Relaxed structures from a DFT study of an O vacancy near the interface of SiO2 on 4H-SiC(1-100)

They can include metastable forms and reference structures, such as a clean host or a free molecule. Learned potentials proposed many of the starting structures, and made any amorphous part.

A periodic cell (C80H4O68Si112, charge +2), relaxed in HSE06:
264
Lattice="12.3112 0 0 0 10.0772 0 -0.1149 0.7693 25.09" pbc="T T T"
C 4.581 7.198 0.146
Si 7.629 5.184 0.205
Si 4.523 5.279 0.183
C 7.768 7.095 0.152
C 1.449 7.203 0.194
H 3.024 10.064 0.18
Si 1.473 5.3 0.307
Si 10.739 5.16 0.37
C 10.737 7.057 0.356
C 6.073 4.591 1.048
Si 6.156 7.786 1.04
Si 6.086 2.698 1.139
Si 3.013 2.794 1.15
C 9.148 4.558 1.139
Si 3.04 7.778 1.13
Si 9.174 2.71 1.239
Si 12.281 2.676 1.188
C 12.298 4.559 1.174
C 3.023 4.694 1.18
Si 9.205 7.779 1.186
Si 12.258 7.781 1.197
C 3.027 9.644 1.195
C 6.152 9.663 1.155
C 9.182 9.671 1.184
C 12.219 9.659 1.205
Si 4.581 0.214 2.032
C 1.515 2.102 2.042
C 4.542 2.114 2.007
Si 1.49 0.211 2.061
Si 7.65 0.203 2.098
Si 10.707 0.206 2.118
C 7.621 2.097 2.066
C 10.73 2.099 2.082
C 6.146 7.127 2.833
Si 6.106 5.227 2.88
Si 9.176 5.225 2.928
C 9.203 7.122 2.931
C 12.282 7.117 2.94
C 3.039 7.15 2.905
Si 12.281 5.216 2.959
Si 3.037 5.262 2.955
Si 1.505 2.718 3.832
Si 4.566 2.72 3.807
Si 7.643 2.716 3.835
Si 10.733 2.717 3.849
C 1.507 4.608 3.843
C 4.58 4.612 3.8
C 7.639 4.605 3.8
C 10.725 4.605 3.817
Si 7.659 7.747 3.809
Si 10.739 7.745 3.84
Si 1.507 7.761 3.833
Si 4.598 7.763 3.777
C 1.493 9.646 3.826
C 4.588 9.65 3.802
C 7.66 9.634 3.844
C 10.728 9.632 3.859
Si 3.043 0.194 4.707
Si 6.117 0.196 4.713
Si 9.194 0.192 4.742
Si 12.273 0.195 4.732
C 3.039 2.09 4.701
C 6.106 2.089 4.69
C 9.191 2.089 4.718
C 12.274 2.092 4.714
Si 1.503 5.234 5.624
Si 4.585 5.234 5.586
Si 7.655 5.233 5.59
Si 10.734 5.234 5.603
C 1.508 7.128 5.606
C 4.595 7.131 5.561
C 7.665 7.125 5.581
C 10.742 7.123 5.606
Si 3.039 2.711 6.477
Si 6.12 2.71 6.464
Si 9.203 2.712 6.497
Si 12.271 2.713 6.491
C 3.05 4.602 6.494
C 6.116 4.598 6.462
C 9.2 4.601 6.481
C 12.265 4.603 6.497
Si 3.058 7.748 6.484
Si 9.202 7.749 6.492
Si 12.276 7.748 6.505
Si 6.131 7.751 6.471
C 3.044 9.636 6.479
C 6.127 9.638 6.479
C 9.207 9.637 6.505
C 12.276 9.636 6.499
C 4.585 2.082 7.327
C 1.493 2.083 7.357
C 7.659 2.084 7.354
C 10.745 2.092 7.396
Si 1.503 10.266 7.377
Si 4.587 10.264 7.357
Si 7.666 10.268 7.375
Si 10.746 10.271 7.399
Si 6.122 5.228 8.235
C 6.145 7.119 8.24
Si 3.054 5.226 8.284
Si 9.208 5.231 8.265
Si 12.261 5.228 8.284
C -0.039 7.121 8.287
C 3.064 7.12 8.269
C 9.209 7.124 8.267
Si 1.486 2.697 9.127
Si 4.593 2.706 9.081
Si 7.663 2.709 9.123
C 1.489 4.588 9.148
C 7.655 4.597 9.097
Si 4.626 7.734 9.144
C 4.598 9.617 9.121
C 7.68 9.634 9.145
Si 10.751 2.713 9.187
C 4.61 4.596 9.167
C 10.727 4.606 9.21
Si 1.514 7.743 9.153
Si 7.674 7.75 9.155
Si 10.73 7.749 9.185
C 1.502 9.629 9.154
C 10.756 9.638 9.177
C 3.053 2.045 9.909
C 6.109 2.071 9.959
C 9.196 2.079 10.02
Si 3.062 10.226 10.004
Si 6.13 10.264 9.995
Si 9.217 10.274 10.045
C -0.014 2.094 10.107
Si -0.021 10.268 10.083
Si 7.653 5.233 10.844
Si 1.486 5.23 10.915
C 1.521 7.121 10.932
C 4.676 7.113 10.934
C 7.684 7.132 10.947
Si 4.654 5.22 10.979
Si 10.72 5.254 11.016
C 10.713 7.148 10.994
Si 3.039 2.696 11.605
Si 6.071 2.676 11.709
C 3.04 4.582 11.74
Si 9.214 2.683 11.789
C 9.126 4.562 11.781
Si 3.115 7.691 11.768
Si -0.027 7.751 11.81
Si 6.184 7.804 11.847
C 3.081 9.564 11.787
C 6.145 9.677 11.766
C 9.223 9.692 11.838
Si -0.009 2.744 11.921
C -0.042 4.639 11.925
C 6.212 4.55 11.86
Si 9.179 7.816 11.877
C -0.01 9.618 11.884
C 4.519 2.09 12.587
C 7.608 2.124 12.633
Si 4.595 10.278 12.643
C 1.62 2.049 12.652
C 10.74 2.076 12.716
Si 1.581 10.223 12.676
Si 7.654 10.339 12.666
Si 10.769 10.281 12.778
O 8.708 4.946 13.135
O 3.288 6.916 13.222
O 12.227 7.083 13.312
Si 2.995 5.327 13.44
Si 7.171 4.443 13.511
O 6.407 7.521 13.494
O 8.987 7.577 13.524
Si 0.091 5.489 13.607
H 10.67 2.47 13.738
O 2.125 2.52 13.938
O 7.328 2.834 13.875
H 4.631 9.826 14.05
Si 3.764 2.773 14.115
O 1.573 5.246 14.191
O 1.762 9.732 14.219
O 7.625 9.751 14.197
O 4.003 4.397 14.333
Si 7.685 8.13 14.343
O 10.832 9.777 14.352
O 11.422 5.039 14.823
O 6.69 5.106 14.879
O 4.197 2.068 15.487
Si 1.828 8.985 15.634
O 2.882 7.745 15.713
Si 11.286 9.386 15.846
O 0.315 8.477 15.938
O 7.739 7.913 15.98
Si 11.389 4.66 16.384
Si 6.155 5.118 16.389
O 5.138 6.378 16.504
O 11.034 3.09 16.566
O 11.658 0.62 16.692
O 10.098 8.681 16.687
Si 4.038 7.493 16.815
O 2.338 10.059 16.762
Si 4.24 2.797 16.919
O 5.531 3.744 16.976
O 10.184 5.449 17.112
O 4.689 8.978 17.149
O 2.994 3.793 17.16
O 0.501 4.906 17.158
O 7.465 5.237 17.298
Si 8.665 8.303 17.265
Si 11.741 1.974 17.485
Si 3.632 10.107 17.727
O 4.265 1.512 17.936
O 0.935 2.422 17.854
Si 1.57 3.912 17.877
Si 8.853 5.498 18.01
O 3.247 7.071 18.186
O 8.126 9.644 18.199
O 8.742 7.109 18.373
O 11.019 1.847 18.937
O 8.964 4.323 19.166
O 3.232 9.539 19.212
O 1.849 4.369 19.408
Si 3.432 7.957 19.515
Si 7.641 10.317 19.542
O 7.857 1.787 19.852
O 4.936 7.695 20.026
O 11.951 8.063 20.153
Si 8.639 3.28 20.363
Si 11.336 2.047 20.506
O 2.319 7.479 20.588
O 6.924 9.346 20.562
O 0.204 3.045 20.94
Si 1.269 4.262 20.901
Si 0.8 7.235 20.959
O 9.941 2.648 21.076
Si 6.067 7.975 21.112
O 11.702 10.637 21.076
O 0.493 5.693 21.186
O 6.984 6.669 21.273
Si 11.464 9.093 21.33
O 7.864 4.175 21.47
O 9.948 8.841 21.803
O 2.456 4.049 21.988
Si 7.847 5.64 22.207
O 9.286 6.414 22.331
O 0.444 8.303 22.304
O 5.362 8.267 22.502
Si 9.428 7.876 23.04
O 2.874 8.975 23.093
Si 2.754 4.497 23.523
Si 4.422 8.924 23.628
O 7.345 5.463 23.726
Si 1.371 8.904 23.677
O 0.728 10.392 23.689
O 4.975 10.464 23.706
O 4.105 5.403 23.76
O 8.04 8.239 23.835
O 7.633 0.908 23.86
O 10.471 0.88 23.891
O 1.484 5.471 23.873
H 10.68 5.522 24.045
O 10.689 8.128 24.029
Si 6.152 1.119 24.56
Si 11.938 1.095 24.614
Si 9.045 1.228 24.623
O 2.827 3.263 24.594
O 5.933 2.725 24.744
O 12.179 2.701 24.782
O 9.07 2.845 24.82

A periodic cell (C80H4O68Si112, charge +1, net moment 1 μB), relaxed in HSE06:
264
Lattice="12.3112 0 0 0 10.0772 0 -0.1149 0.7693 25.09" pbc="T T T"
C 4.585 7.196 0.141
Si 7.629 5.182 0.194
Si 4.525 5.279 0.178
C 7.774 7.093 0.16
C 1.449 7.201 0.191
H 3.027 10.059 0.181
Si 1.474 5.3 0.307
Si 10.742 5.155 0.376
C 10.74 7.05 0.372
Si 6.158 7.783 1.034
Si 6.087 2.698 1.138
Si 3.014 2.795 1.146
C 6.074 4.59 1.05
C 9.147 4.554 1.142
Si 3.043 7.775 1.12
Si 9.175 2.708 1.24
Si 12.283 2.672 1.19
C 12.301 4.555 1.181
C 3.024 4.692 1.182
Si 9.207 7.774 1.192
Si 12.263 7.777 1.199
C 3.029 9.642 1.196
C 6.153 9.662 1.157
C 9.183 9.667 1.188
C 12.221 9.656 1.208
Si 4.583 0.212 2.029
C 1.517 2.099 2.044
C 4.542 2.113 2.008
Si 1.492 0.208 2.059
Si 7.651 0.2 2.096
Si 10.708 0.202 2.117
C 7.621 2.095 2.068
C 10.732 2.096 2.086
C 6.148 7.126 2.834
Si 6.108 5.226 2.877
Si 9.176 5.223 2.927
C 3.041 7.149 2.903
C 9.205 7.12 2.939
C 12.286 7.115 2.945
Si 12.283 5.214 2.961
Si 3.039 5.261 2.953
Si 1.507 2.716 3.831
Si 4.566 2.719 3.805
Si 7.644 2.714 3.834
Si 10.734 2.715 3.849
C 1.509 4.606 3.846
C 4.581 4.611 3.802
C 7.639 4.603 3.802
C 10.726 4.603 3.819
Si 7.659 7.744 3.809
Si 10.742 7.742 3.842
Si 1.511 7.758 3.832
Si 4.6 7.761 3.774
C 1.495 9.645 3.827
C 4.589 9.649 3.803
C 7.661 9.632 3.846
C 10.729 9.63 3.861
Si 3.045 0.192 4.706
Si 6.118 0.194 4.712
Si 9.195 0.19 4.742
Si 12.275 0.193 4.732
C 3.04 2.088 4.702
C 6.106 2.088 4.691
C 9.192 2.087 4.719
C 12.275 2.09 4.715
Si 1.504 5.233 5.624
Si 4.586 5.234 5.585
Si 7.655 5.232 5.589
Si 10.734 5.232 5.603
C 1.51 7.127 5.608
C 4.595 7.13 5.561
C 7.665 7.124 5.583
C 10.743 7.122 5.609
Si 3.04 2.71 6.477
Si 6.12 2.709 6.463
Si 9.203 2.711 6.497
Si 12.272 2.712 6.491
C 3.051 4.601 6.495
C 6.117 4.597 6.463
C 9.201 4.6 6.481
C 12.266 4.602 6.498
Si 3.059 7.747 6.484
Si 6.131 7.75 6.471
Si 9.203 7.748 6.493
Si 12.278 7.747 6.506
C 3.045 9.635 6.48
C 6.128 9.637 6.479
C 9.208 9.636 6.505
C 12.277 9.635 6.499
C 4.585 2.081 7.327
C 1.494 2.083 7.358
C 7.659 2.083 7.354
C 10.746 2.091 7.396
Si 1.505 10.265 7.378
Si 4.587 10.263 7.358
Si 7.667 10.267 7.375
Si 10.748 10.27 7.4
Si 6.122 5.227 8.235
C 6.145 7.119 8.24
Si 3.055 5.225 8.285
Si 9.208 5.231 8.265
Si 12.261 5.228 8.285
C -0.038 7.12 8.287
C 3.065 7.119 8.27
C 9.209 7.123 8.267
Si 1.487 2.697 9.129
Si 4.593 2.706 9.082
Si 7.663 2.709 9.124
C 1.49 4.588 9.148
C 7.655 4.597 9.096
Si 4.626 7.733 9.146
C 4.598 9.617 9.121
C 7.68 9.634 9.144
Si 10.752 2.713 9.188
C 4.61 4.595 9.167
C 10.727 4.605 9.21
Si 1.514 7.742 9.154
Si 7.674 7.749 9.156
Si 10.73 7.748 9.186
C 1.503 9.629 9.154
C 10.757 9.638 9.176
C 3.053 2.045 9.91
C 6.109 2.07 9.958
C 9.196 2.079 10.018
Si 3.062 10.226 10.007
Si 6.13 10.264 9.995
Si 9.217 10.273 10.046
C -0.014 2.094 10.107
Si -0.02 10.267 10.086
Si 7.651 5.233 10.845
Si 1.485 5.231 10.917
C 1.521 7.121 10.931
C 4.676 7.113 10.933
C 7.684 7.132 10.943
Si 4.654 5.22 10.98
Si 10.72 5.254 11.018
C 10.712 7.148 10.993
Si 3.039 2.696 11.607
Si 6.071 2.676 11.711
C 3.039 4.583 11.738
Si 9.214 2.682 11.79
C 9.125 4.561 11.78
Si 3.116 7.692 11.769
Si -0.028 7.752 11.811
Si 6.185 7.804 11.85
C 3.081 9.565 11.788
C 6.144 9.677 11.763
C 9.224 9.693 11.834
Si -0.01 2.744 11.923
C 6.212 4.55 11.859
C -0.043 4.64 11.924
Si 9.177 7.817 11.88
C -0.01 9.618 11.884
C 4.519 2.09 12.587
C 7.608 2.122 12.629
Si 4.597 10.278 12.645
C 1.62 2.048 12.653
C 10.739 2.077 12.713
Si 1.58 10.219 12.687
Si 7.654 10.335 12.667
Si 10.768 10.281 12.784
O 8.705 4.944 13.133
O 3.288 6.917 13.219
O 12.228 7.082 13.309
Si 2.995 5.328 13.44
Si 7.169 4.444 13.518
O 6.408 7.52 13.487
O 8.982 7.576 13.518
Si 0.087 5.488 13.612
H 10.669 2.469 13.736
O 2.126 2.524 13.935
O 7.326 2.833 13.869
Si 3.766 2.774 14.12
H 4.635 9.826 14.051
O 1.571 5.246 14.186
O 1.762 9.724 14.223
O 7.624 9.747 14.19
O 4.005 4.399 14.322
O 10.833 9.782 14.348
Si 7.684 8.124 14.359
O 11.416 5.037 14.817
O 6.68 5.105 14.877
O 4.198 2.075 15.488
Si 1.811 8.981 15.65
O 2.856 7.733 15.721
O 0.294 8.478 15.932
Si 11.256 9.381 15.859
O 7.725 7.897 15.973
Si 11.37 4.662 16.385
Si 6.152 5.131 16.397
O 11.034 3.086 16.542
O 5.126 6.385 16.481
O 11.643 0.618 16.694
O 10.063 8.672 16.66
Si 4.029 7.498 16.818
O 2.32 10.053 16.773
Si 4.23 2.807 16.926
O 5.516 3.758 16.969
O 2.983 3.815 17.139
O 10.167 5.448 17.098
O 4.668 8.988 17.124
O 0.488 4.912 17.15
O 7.462 5.247 17.294
Si 8.614 8.356 17.292
Si 11.735 1.978 17.479
Si 3.626 10.111 17.734
O 0.938 2.424 17.818
O 4.213 1.531 17.936
Si 1.561 3.916 17.863
Si 8.846 5.52 18.025
O 8.041 9.646 18.146
O 3.262 7.071 18.196
O 8.74 7.123 18.367
O 11.033 1.879 18.934
O 8.966 4.372 19.186
O 3.234 9.534 19.214
O 1.835 4.365 19.398
Si 3.461 7.957 19.528
Si 8.031 10.276 19.686
O 7.81 1.879 19.815
O 4.948 7.688 20.049
O 11.963 8.081 20.135
Si 8.589 3.262 20.336
Si 11.303 2.068 20.51
O 2.327 7.482 20.588
O 6.954 9.357 20.558
O 0.197 3.049 20.948
Si 1.254 4.266 20.891
Si 0.806 7.25 20.947
O 9.934 2.696 21.075
Si 6.126 8.045 21.085
O 11.698 10.657 21.082
O 0.495 5.707 21.178
O 7 6.697 21.288
Si 11.449 9.111 21.299
O 7.852 4.186 21.472
O 9.975 8.817 21.836
O 2.446 4.055 21.982
Si 7.841 5.642 22.193
O 0.448 8.312 22.294
O 9.293 6.395 22.372
O 5.385 8.279 22.495
Si 9.442 7.861 23.053
O 2.877 8.967 23.095
Si 2.749 4.495 23.514
Si 4.436 8.918 23.605
O 7.335 5.468 23.727
Si 1.369 8.898 23.66
O 0.739 10.392 23.699
O 4.96 10.469 23.722
O 4.099 5.398 23.763
O 7.63 0.905 23.871
O 10.474 0.874 23.9
O 1.479 5.465 23.878
O 8.063 8.25 23.86
O 10.704 8.115 24.05
H 10.689 5.511 24.055
Si 6.148 1.118 24.556
Si 11.941 1.09 24.612
Si 9.045 1.222 24.62
O 2.824 3.263 24.593
O 5.931 2.724 24.749
O 12.18 2.696 24.788
O 9.073 2.839 24.825

A periodic cell (C80H4O68Si112, charge +1, net moment 1 μB), relaxed in HSE06:
264
Lattice="12.3112 0 0 0 10.0772 0 -0.1149 0.7693 25.09" pbc="T T T"
Si 7.621 5.168 0.22
Si 4.527 5.277 0.19
C 7.752 7.075 0.21
C 1.49 7.186 0.242
C 4.602 7.193 0.171
H 3.039 10.034 0.185
Si 1.482 5.294 0.323
C 10.733 7.052 0.338
Si 10.747 5.154 0.353
Si 3.029 2.785 1.141
C 9.156 4.549 1.139
C 6.072 4.577 1.068
Si 3.054 7.765 1.147
Si 6.16 7.773 1.075
Si 6.097 2.69 1.153
Si 9.188 2.702 1.242
Si 12.295 2.653 1.168
C 12.298 4.543 1.174
C 3.034 4.679 1.193
Si 9.213 7.764 1.201
Si 12.276 7.765 1.178
C 3.045 9.633 1.208
C 12.236 9.642 1.2
C 6.17 9.656 1.173
C 9.195 9.659 1.19
Si 4.594 0.205 2.037
C 1.528 2.091 2.038
C 4.553 2.103 2.015
Si 1.501 0.199 2.053
Si 7.667 0.194 2.104
Si 10.726 0.192 2.109
C 7.637 2.09 2.076
C 10.746 2.085 2.08
Si 6.111 5.219 2.89
Si 9.185 5.217 2.927
C 3.055 7.141 2.926
C 6.151 7.119 2.864
C 9.211 7.113 2.947
C 12.283 7.106 2.936
Si 12.284 5.205 2.953
Si 3.047 5.254 2.959
Si 1.515 2.71 3.824
Si 4.574 2.712 3.808
Si 7.656 2.71 3.838
Si 10.745 2.708 3.843
C 1.512 4.6 3.844
C 4.587 4.603 3.813
C 7.648 4.598 3.807
C 10.731 4.595 3.82
Si 7.668 7.739 3.818
Si 10.75 7.736 3.84
Si 1.513 7.75 3.828
Si 4.606 7.755 3.793
C 1.502 9.638 3.826
C 4.599 9.643 3.812
C 7.673 9.627 3.853
C 10.74 9.625 3.859
Si 3.051 0.187 4.705
Si 6.128 0.19 4.715
Si 9.208 0.186 4.741
Si 12.284 0.188 4.728
C 3.046 2.083 4.702
C 6.116 2.084 4.695
C 9.204 2.083 4.721
C 12.285 2.085 4.714
Si 1.509 5.23 5.62
Si 4.593 5.23 5.59
Si 7.664 5.23 5.591
Si 10.742 5.229 5.601
C 1.515 7.124 5.608
C 4.604 7.127 5.577
C 7.674 7.121 5.592
C 10.751 7.119 5.61
Si 3.046 2.709 6.474
Si 6.13 2.707 6.463
Si 9.214 2.709 6.495
Si 12.28 2.71 6.487
C 3.057 4.599 6.496
C 6.126 4.595 6.467
C 9.21 4.598 6.484
C 12.273 4.6 6.499
Si -0.027 7.746 6.504
Si 3.064 7.745 6.485
Si 6.14 7.748 6.477
Si 9.213 7.747 6.494
C -0.026 9.634 6.499
C 3.052 9.634 6.481
C 6.138 9.635 6.484
C 9.219 9.635 6.507
C 4.593 2.081 7.326
C 1.501 2.083 7.357
C 7.669 2.083 7.354
C 10.755 2.091 7.397
Si 1.512 10.266 7.375
Si 4.596 10.263 7.355
Si 7.678 10.267 7.375
Si 10.756 10.27 7.398
Si 6.13 5.228 8.235
C 6.155 7.12 8.246
Si 3.061 5.226 8.283
Si 9.216 5.232 8.263
Si 12.268 5.229 8.282
C -0.031 7.122 8.288
C 3.071 7.121 8.271
C 9.218 7.125 8.27
Si 1.494 2.701 9.124
Si 4.601 2.708 9.078
Si 7.672 2.711 9.121
C 1.496 4.591 9.147
C 7.664 4.599 9.096
Si 4.633 7.735 9.144
C 4.607 9.619 9.12
C 7.691 9.636 9.147
Si 10.76 2.717 9.185
C 4.617 4.598 9.166
C 10.735 4.609 9.211
Si 1.521 7.746 9.15
Si 7.684 7.752 9.156
Si 10.739 7.752 9.184
C 1.509 9.633 9.153
C 10.765 9.641 9.177
C 3.061 2.049 9.906
C 6.118 2.073 9.956
C 9.204 2.083 10.02
Si 3.071 10.23 10.001
Si 6.139 10.267 9.993
Si 9.227 10.278 10.047
C -0.006 2.101 10.106
Si -0.013 10.274 10.081
Si 7.66 5.238 10.841
Si 1.493 5.238 10.912
C 1.529 7.128 10.928
C 4.683 7.118 10.933
C 7.693 7.137 10.945
Si 4.66 5.224 10.976
Si 10.726 5.261 11.015
C 10.721 7.154 10.993
Si 3.047 2.704 11.6
Si 6.079 2.68 11.705
C 3.045 4.59 11.736
Si 9.222 2.689 11.789
C 9.132 4.568 11.78
Si 3.122 7.698 11.765
Si -0.017 7.764 11.803
Si 6.192 7.81 11.843
C 3.09 9.571 11.781
C 6.153 9.682 11.763
C 9.235 9.7 11.842
Si -0.001 2.755 11.919
C 6.219 4.554 11.852
C -0.036 4.652 11.922
Si 9.188 7.823 11.878
C -0.003 9.629 11.882
C 1.628 2.059 12.646
C 4.526 2.097 12.582
C 7.615 2.129 12.631
Si 4.603 10.285 12.64
C 10.748 2.089 12.713
Si 1.59 10.234 12.669
Si 7.662 10.342 12.668
Si 10.781 10.295 12.787
O 8.708 4.952 13.133
O 3.29 6.924 13.218
O 12.247 7.106 13.306
Si 2.998 5.335 13.437
Si 7.169 4.45 13.506
O 6.414 7.525 13.484
O 8.995 7.582 13.52
Si 0.096 5.511 13.601
H 10.68 2.482 13.736
O 2.134 2.528 13.931
O 7.33 2.842 13.87
H 4.639 9.834 14.046
Si 3.774 2.781 14.112
O 1.574 5.252 14.186
O 1.773 9.75 14.207
O 7.632 9.75 14.193
O 4.008 4.406 14.322
Si 7.689 8.127 14.343
O 10.86 9.825 14.37
O 11.407 5.098 14.806
O 6.663 5.12 14.856
O 4.217 2.085 15.479
Si 1.848 9.02 15.632
O 2.894 7.778 15.705
O 0.335 8.522 15.941
Si 11.278 9.384 15.867
O 7.729 7.891 15.966
Si 11.381 4.647 16.349
O 11.087 3.054 16.401
Si 6.135 5.151 16.372
O 5.129 6.414 16.485
O 10.106 8.578 16.62
O 2.358 10.108 16.735
O 11.551 0.573 16.822
Si 4.041 7.534 16.827
Si 4.233 2.824 16.913
O 5.512 3.784 16.966
O 2.972 3.809 17.119
O 0.479 4.893 17.141
O 10.161 5.361 17.117
O 4.694 9.018 17.142
O 7.455 5.272 17.254
Si 8.665 8.288 17.25
Si 11.717 2.008 17.452
Si 3.642 10.145 17.727
O 0.931 2.404 17.796
O 4.253 1.556 17.934
Si 1.556 3.902 17.858
Si 8.829 5.476 18.009
O 8.154 9.619 18.134
O 3.247 7.112 18.183
O 8.767 7.089 18.361
O 10.963 2.111 18.886
O 8.86 4.32 19.167
O 3.199 9.591 19.19
O 1.839 4.34 19.387
Si 3.303 8.005 19.529
Si 7.959 10.186 19.635
O 7.948 1.728 19.897
O 4.765 7.726 20.155
Si 8.579 3.267 20.374
O 2.035 7.599 20.418
O 11.642 8.081 20.377
Si 11.271 2.177 20.469
O 6.947 9.261 20.484
Si 10.666 9.291 20.785
Si 1.233 4.301 20.879
O 11.42 10.687 20.926
O 0.232 3.019 20.952
O 9.946 2.83 21.11
O 0.396 5.689 21.088
Si 0.615 7.29 21.092
Si 6.028 7.993 21.101
O 6.881 6.628 21.253
O 7.777 4.161 21.476
O 9.55 8.97 21.875
O 2.434 4.11 21.969
Si 7.768 5.633 22.196
O 9.198 6.438 22.328
O 5.443 8.312 22.546
O 0.621 7.907 22.565
Si 9.306 7.885 23.074
O 2.925 8.986 23.129
Si 2.746 4.502 23.516
Si 4.456 8.934 23.647
O 7.31 5.466 23.739
Si 1.4 8.798 23.659
O 0.731 10.297 23.673
O 4.984 10.484 23.741
O 4.095 5.415 23.767
O 7.651 0.904 23.873
O 10.485 0.875 23.893
O 1.466 5.427 23.91
O 7.946 8.226 23.906
H 10.676 5.507 24.03
O 10.597 8.138 24.01
Si 11.973 1.043 24.581
Si 6.175 1.117 24.575
Si 9.069 1.218 24.624
O 2.857 3.259 24.584
O -0.099 2.657 24.775
O 5.96 2.724 24.762
O 9.083 2.837 24.827
